Relaxed structures: Cu4BN2Cl

In Cu4BN2Cl, every Cu atom was replaced by Li, Na or Au. Each began in the structure of Cu4BN2Cl, and the atoms and the lattice relaxed within its symmetry.

Na4BN2Cl (P4/mmm), held on the lattice of Cu4BN2Cl, relaxed in PBEsol (VASP):
{"group": "P4/mmm", "cell": {"a": 3.922, "c": 6.139}, "sites": [["B", "1d", 0.5, 0.5, 0.5], ["Cl", "1b", 0, 0, 0.5], ["N", "2h", 0.5, 0.5, 0.2827], ["Na", "4i", 0, 0.5, 0.2109]]}
